Relaxed crystal structures

BiInO3 (R3c), relaxed in r2SCANh:
{"group": "R3c", "cell": {"a": 5.854, "c": 14.597}, "sites": [["Bi", "6a", 0, 0, 0], ["In", "6a", 0, 0, 0.215], ["O", "18b", 0.0974, 0.3682, 0.2734]]}

TlBiHf2O6 (R3), relaxed in r2SCANh:
{"group": "R3", "cell": {"a": 5.85, "c": 14.662}, "sites": [["Bi", "3a", 0, 0, 0], ["Tl", "3a", 0, 0, 0.4608], ["Hf", "3a", 0, 0, 0.2139], ["Hf", "3a", 0, 0, 0.6987], ["O", "9b", 0.12, 0.3369, 0.2817], ["O", "9b", -0.3579, -0.16, 0.7707]]}

LuBiO3 (R3c), relaxed in r2SCANh:
{"group": "R3c", "cell": {"a": 5.97, "c": 14.923}, "sites": [["Bi", "6a", 0, 0, 0], ["Lu", "6a", 0, 0, 0.21], ["O", "18b", 0.0988, 0.3713, 0.267]]}

LuBiO3 (Cmc21), relaxed in r2SCANh:
{"group": "Cmc2_1", "cell": {"a": 3.366, "b": 10.761, "c": 8.1}, "sites": [["Bi", "4a", 0, 0.2735, 0.31], ["Lu", "4a", 0, -0.0075, 0.0147], ["O", "4a", 0, 0.9148, 0.2642], ["O", "4a", 0, 0.6391, 0.449], ["O", "4a", 0, 0.6259, 0.0375]]}

LuBiO3 (P21/m), relaxed in r2SCANh:
{"group": "P2_1/m", "cell": {"a": 6.672, "b": 3.607, "c": 5.806, "beta": 90.62}, "sites": [["Lu", "2e", 0.0768, 0.75, 0.2376], ["Bi", "2e", 0.5973, 0.25, 0.2495], ["O", "2e", 0.1, 0.75, 0.6263], ["O", "2e", 0.5836, 0.25, 0.6396], ["O", "2e", 0.8187, 0.75, -0.019]]}

LuBiO3 (R-3), relaxed in r2SCANh:
{"group": "R-3", "cell": {"a": 5.622, "c": 18.916}, "sites": [["Bi", "6c", 0, 0, 0.3875], ["Lu", "6c", 0, 0, 0.1644], ["O", "18f", 0.3289, -0.0044, 0.2285]]}

LaLuO3 (R-3), relaxed in r2SCANh:
{"group": "R-3", "cell": {"a": 5.887, "c": 15.456}, "sites": [["La", "6c", 0, 0, 0.3676], ["Lu", "6c", 0, 0, 0.1484], ["O", "18f", 0.3036, 0.0266, 0.2462]]}

LuBiO3 (P4/nmm), relaxed in r2SCANh:
{"group": "P4/nmm", "origin": 2, "cell": {"a": 3.812, "c": 10.672}, "sites": [["Lu", "2c", 0.25, 0.25, 0.1038], ["Bi", "2c", 0.25, 0.25, 0.6501], ["O", "2a", 0.75, 0.25, 0], ["O", "4f", 0.75, 0.25, 0.2571]]}
